Relaxed crystal structures

Mn2GeO4 (Fd-3m), relaxed in r2SCAN:
{"group": "Fd-3m", "origin": 2, "cell": {"a": 8.53}, "sites": [["Ge", "8a", 0.125, 0.125, 0.125], ["Mn", "16d", 0.5, 0.5, 0.5], ["O", "32e", 0.2458, 0.2458, 0.2458]]}

Fe9Ge3O16 (Pm), relaxed in r2SCAN:
{"group": "Pm", "cell": {"a": 5.957, "b": 5.873, "c": 8.364, "beta": 89.88}, "sites": [["Fe", "1a", 0, 0, 0], ["Ge", "1b", -0.0172, 0.5, 0.2474], ["Ge", "1b", 0.4817, 0.5, 0.4864], ["Ge", "1a", 0.5004, 0, 0.7362], ["Fe", "2c", -0.0113, 0.2738, 0.6323], ["Fe", "2c", 0.4911, 0.2552, 0.1092], ["Fe", "1a", 0.2384, 0, 0.3729], ["Fe", "1a", 0.739, 0, 0.363], ["Fe", "1b", 0.2751, 0.5, 0.8888], ["Fe", "1b", 0.7825, 0.5, 0.8459], ["O", "2c", 0.0201, 0.259, 0.8709], ["O", "1a", 0.2599, 0, 0.1289], ["O", "1a", 0.7393, 0, 0.1262], ["O", "2c", 0.487, 0.2517, 0.3672], ["O", "1b", 0.25, 0.5, 0.618], ["O", "1b", 0.7241, 0.5, 0.6036], ["O", "2c", -0.0125, 0.2539, 0.3713], ["O", "1b", 0.2329, 0.5, 0.1325], ["O", "1b", 0.7439, 0.5, 0.1197], ["O", "2c", 0.5138, 0.2459, 0.8608], ["O", "1a", 0.2532, 0, 0.6185], ["O", "1a", 0.7497, 0, 0.6165]]}

MnFe3Ge2O8 (R3m), relaxed in r2SCAN:
{"group": "R3m", "cell": {"a": 5.847, "c": 15.05}, "sites": [["Mn", "3a", 0, 0, 0], ["Fe", "9b", 0.4838, 0.5162, 0.492], ["Ge", "3a", 0, 0, 0.3668], ["Ge", "3a", 0, 0, 0.6129], ["O", "3a", 0, 0, 0.2491], ["O", "3a", 0, 0, 0.7296], ["O", "9b", 0.171, 0.829, 0.0812], ["O", "9b", 0.8324, 0.1676, 0.9102]]}

Co5Fe4Ge3O16 (P-4m2), relaxed in r2SCAN:
{"group": "P-4m2", "cell": {"a": 5.902, "c": 8.336}, "sites": [["Co", "1a", 0, 0, 0], ["Ge", "1c", 0.5, 0.5, 0.5], ["Ge", "2g", 0, 0.5, 0.2506], ["Fe", "4k", 0.2421, 0.5, 0.8719], ["Co", "4j", 0.2495, 0, 0.3737], ["O", "4j", 0.2672, 0, 0.1317], ["O", "4k", 0.2562, 0.5, 0.6242], ["O", "4j", 0.254, 0, 0.6264], ["O", "4k", 0.2472, 0.5, 0.1253]]}

Fe9Ge3O16 (R3m), relaxed in r2SCAN:
{"group": "R3m", "cell": {"a": 5.848, "c": 29.598}, "sites": [["Fe", "3a", 0, 0, 0], ["Fe", "3a", 0, 0, 0.5008], ["Fe", "3a", 0, 0, 0.3182], ["Fe", "9b", 0.5106, 0.4894, 0.2519], ["Fe", "9b", 0.4865, 0.5135, 0.7506], ["Ge", "3a", 0, 0, 0.1916], ["Ge", "3a", 0, 0, 0.6848], ["Ge", "3a", 0, 0, 0.8118], ["O", "3a", 0, 0, 0.1321], ["O", "3a", 0, 0, 0.3812], ["O", "3a", 0, 0, 0.6251], ["O", "3a", 0, 0, 0.8717], ["O", "9b", 0.83, 0.17, 0.04], ["O", "9b", 0.8331, 0.1669, 0.5441], ["O", "9b", 0.1634, 0.8366, 0.9593], ["O", "9b", 0.1681, 0.8319, 0.4587]]}

Ni4Fe4Ge3O16 (Pm), relaxed in r2SCAN:
{"group": "Pm", "cell": {"a": 5.792, "b": 5.889, "c": 8.197, "beta": 91.39}, "sites": [["Fe", "1a", 0, 0, 0], ["Ge", "1b", 0.0129, 0.5, 0.2636], ["Ge", "1b", 0.4826, 0.5, 0.511], ["Ge", "1a", 0.5002, 0, 0.7669], ["Ni", "2c", -0.02, 0.247, 0.6311], ["Fe", "2c", 0.5158, 0.2395, 0.1471], ["Fe", "1a", 0.2291, 0, 0.3929], ["Ni", "1b", 0.2392, 0.5, 0.8819], ["Ni", "1b", 0.7454, 0.5, 0.8831], ["O", "2c", -0.0067, 0.2638, 0.8773], ["O", "1a", 0.2665, 0, 0.1454], ["O", "1a", 0.7366, 0, 0.1244], ["O", "2c", 0.4784, 0.2565, 0.3841], ["O", "1b", 0.2356, 0.5, 0.6342], ["O", "1b", 0.738, 0.5, 0.6337], ["O", "2c", 0.0047, 0.252, 0.3808], ["O", "1b", 0.2571, 0.5, 0.1326], ["O", "1b", 0.7505, 0.5, 0.1392], ["O", "2c", 0.49, 0.2499, 0.8934], ["O", "1a", 0.2437, 0, 0.6377], ["O", "1a", 0.7425, 0, 0.6477]]}

Ni6Fe3Ge3O16 (C2), relaxed in r2SCAN:
{"group": "C2", "cell": {"a": 8.274, "b": 8.25, "c": 8.268, "beta": 89.34}, "sites": [["Fe", "2a", 0, 0, 0], ["Ge", "2b", 0, 0.5044, 0.5], ["Ge", "4c", 0.7465, 0.2528, 0.2423], ["Fe", "4c", 0.119, 0.125, 0.3756], ["Ni", "4c", 0.3732, 0.3757, 0.3731], ["Ni", "4c", 0.1267, 0.3745, 0.1264], ["Ni", "4c", 0.8727, 0.6284, 0.126], ["O", "4c", 0.129, 0.1296, 0.135], ["O", "4c", 0.8681, 0.8703, 0.134], ["O", "4c", 0.1234, 0.3752, 0.3786], ["O", "4c", 0.8738, 0.6259, 0.3779], ["O", "4c", 0.8693, 0.1303, 0.372], ["O", "4c", 0.6236, 0.3767, 0.3744], ["O", "4c", 0.8751, 0.377, 0.1232], ["O", "4c", 0.123, 0.6259, 0.1237]]}

Fe9Ge3O16 (C2), relaxed in r2SCAN:
{"group": "C2", "cell": {"a": 8.36, "b": 8.379, "c": 8.361, "beta": 90.61}, "sites": [["Fe", "2a", 0, 0.008, 0], ["Ge", "2b", 0, 0.499, 0.5], ["Ge", "4c", 0.741, 0.2547, 0.2545], ["Fe", "4c", 0.1204, 0.131, 0.3792], ["Fe", "4c", 0.3666, 0.3695, 0.3623], ["Fe", "4c", 0.1099, 0.3841, 0.1073], ["Fe", "4c", 0.8668, 0.638, 0.131], ["O", "4c", 0.127, 0.1408, 0.132], ["O", "4c", 0.8641, 0.8851, 0.1272], ["O", "4c", 0.1174, 0.3769, 0.3747], ["O", "4c", 0.8735, 0.6209, 0.3822], ["O", "4c", 0.8664, 0.1304, 0.3734], ["O", "4c", 0.6211, 0.3783, 0.3792], ["O", "4c", 0.8613, 0.3802, 0.1355], ["O", "4c", 0.1158, 0.6354, 0.1293]]}

Co6Fe3Ge3O16 (C2), relaxed in r2SCAN:
{"group": "C2", "cell": {"a": 8.311, "b": 8.308, "c": 8.336, "beta": 89.74}, "sites": [["Fe", "2a", 0, 0, 0], ["Ge", "2b", 0, 0.501, 0.5], ["Ge", "4c", 0.7477, 0.2532, 0.2457], ["Fe", "4c", 0.1184, 0.1243, 0.3772], ["Co", "4c", 0.3719, 0.3738, 0.3708], ["Co", "4c", 0.1276, 0.3716, 0.1288], ["Co", "4c", 0.8703, 0.627, 0.1258], ["O", "4c", 0.1254, 0.1274, 0.1368], ["O", "4c", 0.8691, 0.8706, 0.1327], ["O", "4c", 0.122, 0.3714, 0.3816], ["O", "4c", 0.8729, 0.6205, 0.379], ["O", "4c", 0.8696, 0.1301, 0.3722], ["O", "4c", 0.6248, 0.3754, 0.3757], ["O", "4c", 0.8757, 0.3765, 0.1263], ["O", "4c", 0.126, 0.6274, 0.1248]]}

Co5Fe4Ge3O16 (C2), relaxed in r2SCAN:
{"group": "C2", "cell": {"a": 8.35, "b": 8.302, "c": 8.374, "beta": 90.42}, "sites": [["Co", "2a", 0, 0, 0], ["Ge", "2b", 0, 0.5005, 0.5], ["Ge", "4c", 0.7436, 0.2522, 0.2492], ["Fe", "4c", 0.1191, 0.1245, 0.3776], ["Co", "4c", 0.3711, 0.3734, 0.37], ["Fe", "4c", 0.121, 0.3752, 0.1183], ["Co", "4c", 0.8687, 0.6329, 0.1298], ["O", "4c", 0.1271, 0.1387, 0.1385], ["O", "4c", 0.8632, 0.8729, 0.1355], ["O", "4c", 0.1187, 0.3746, 0.3771], ["O", "4c", 0.8715, 0.6221, 0.3827], ["O", "4c", 0.8697, 0.1313, 0.3738], ["O", "4c", 0.6243, 0.3766, 0.3764], ["O", "4c", 0.8674, 0.3767, 0.1288], ["O", "4c", 0.1205, 0.6265, 0.128]]}

Co6Fe3Ge3O16 (P1), relaxed in r2SCAN:
{"group": "P1", "cell": {"a": 5.879, "b": 5.893, "c": 8.34, "alpha": 90.18, "beta": 89.69, "gamma": 90}, "sites": [["Co", "1a", 0, 0, 0], ["Ge", "1a", 0.4993, 0.4982, 0.4964], ["Ge", "1a", -0.0014, 0.507, 0.2457], ["Ge", "1a", 0.504, 0.0032, 0.7522], ["Fe", "1a", 0.4989, 0.7624, 0.1171], ["Fe", "1a", 0.2375, 0.0046, 0.3793], ["Fe", "1a", 0.0036, 0.2427, 0.6234], ["Co", "1a", 0.7466, 0.0001, 0.3722], ["Co", "1a", -0.0015, 0.7419, 0.6299], ["Co", "1a", 0.4975, 0.2461, 0.123], ["Co", "1a", 0.2397, 0.4987, 0.8705], ["Co", "1a", 0.7568, 0.4995, 0.8725], ["O", "1a", 0.2641, 0.9917, 0.1403], ["O", "1a", 0.7319, 0.9932, 0.1371], ["O", "1a", -0.0023, 0.2574, 0.8598], ["O", "1a", -0.0014, 0.7348, 0.8649], ["O", "1a", 0.2496, 0.4908, 0.617], ["O", "1a", 0.7451, 0.4908, 0.6175], ["O", "1a", 0.4921, 0.2487, 0.3762], ["O", "1a", 0.4925, 0.7443, 0.3763], ["O", "1a", 0.2587, -0.0005, 0.6277], ["O", "1a", 0.7483, -0.0001, 0.6233], ["O", "1a", -0.0016, 0.2609, 0.37], ["O", "1a", -0.0009, 0.7495, 0.3768], ["O", "1a", 0.2495, 0.5065, 0.1254], ["O", "1a", 0.7474, 0.5074, 0.1278], ["O", "1a", 0.4997, 0.2513, 0.8752], ["O", "1a", 0.4997, 0.7549, 0.874]]}

Co4Fe5Ge3O16 (C2), relaxed in r2SCAN:
{"group": "C2", "cell": {"a": 8.349, "b": 8.318, "c": 8.314, "beta": 90.98}, "sites": [["Fe", "2a", 0, 0.005, 0], ["Ge", "2b", 0, 0.4978, 0.5], ["Ge", "4c", 0.7475, 0.2526, 0.2435], ["Fe", "4c", 0.1167, 0.1116, 0.3862], ["Co", "4c", 0.3665, 0.37, 0.3676], ["Fe", "4c", 0.1372, 0.3695, 0.1351], ["Co", "4c", 0.8747, 0.6256, 0.1294], ["O", "4c", 0.1274, 0.1324, 0.1388], ["O", "4c", 0.8749, 0.8696, 0.1248], ["O", "4c", 0.1191, 0.3685, 0.3819], ["O", "4c", 0.8702, 0.6146, 0.3779], ["O", "4c", 0.8697, 0.1274, 0.3685], ["O", "4c", 0.6231, 0.3679, 0.3722], ["O", "4c", 0.8737, 0.3724, 0.1219], ["O", "4c", 0.1277, 0.6194, 0.1246]]}

Co4Fe5Ge3O16 (C2), relaxed in HSE06:
{"group": "C2", "cell": {"a": 8.358, "b": 8.373, "c": 8.372, "beta": 89.81}, "sites": [["Fe", "2a", 0, 0.005, 0], ["Ge", "2b", 0, 0.5092, 0.5], ["Ge", "4c", 0.7465, 0.2618, 0.2488], ["Fe", "4c", 0.1176, 0.1331, 0.3776], ["Co", "4c", 0.3726, 0.3813, 0.3727], ["Fe", "4c", 0.1263, 0.3802, 0.1274], ["Co", "4c", 0.8711, 0.6341, 0.1259], ["O", "4c", 0.1243, 0.1321, 0.1378], ["O", "4c", 0.8693, 0.8786, 0.1334], ["O", "4c", 0.1209, 0.3803, 0.3827], ["O", "4c", 0.8731, 0.6288, 0.3807], ["O", "4c", 0.8694, 0.1395, 0.3742], ["O", "4c", 0.6254, 0.385, 0.3768], ["O", "4c", 0.8732, 0.3824, 0.1303], ["O", "4c", 0.1266, 0.6381, 0.1281]]}

Co4Fe5Ge3O16 (Cm), relaxed in r2SCAN:
{"group": "Im", "cell": {"a": 8.372, "b": 5.804, "c": 12.04, "beta": 91.87}, "sites": [["Fe", "2a", 0.617, 0, 0.12], ["Ge", "2a", 0.6147, 0, 0.382], ["Ge", "2a", 0.3776, 0, 0.6188], ["Ge", "2a", 0.3824, 0, 0.8762], ["Co", "2a", 0.008, 0, 0.0052], ["Co", "2a", -0.0078, 0, 0.506], ["Co", "2a", 0.9693, 0, 0.2543], ["Co", "2a", 0.0134, 0, 0.7449], ["Fe", "4b", 0.2419, 0.2221, 0.1244], ["Fe", "4b", 0.2508, 0.2701, 0.3757], ["O", "2a", 0.22, 0, 0.2582], ["O", "2a", 0.7669, 0, 0.7486], ["O", "2a", 0.7318, 0, 0.2618], ["O", "2a", 0.2667, 0, 0.7463], ["O", "2a", 0.2525, 0, 0.9861], ["O", "2a", 0.2496, 0, 0.5004], ["O", "2a", 0.7352, 0, 0.5047], ["O", "2a", 0.7529, 0, 1.0006], ["O", "4b", -0.0062, 0.2486, 0.1287], ["O", "4b", 0.0023, 0.2499, 0.3789], ["O", "4b", 0.9834, 0.2445, 0.623], ["O", "4b", -0.0041, 0.2482, 0.8752]]}
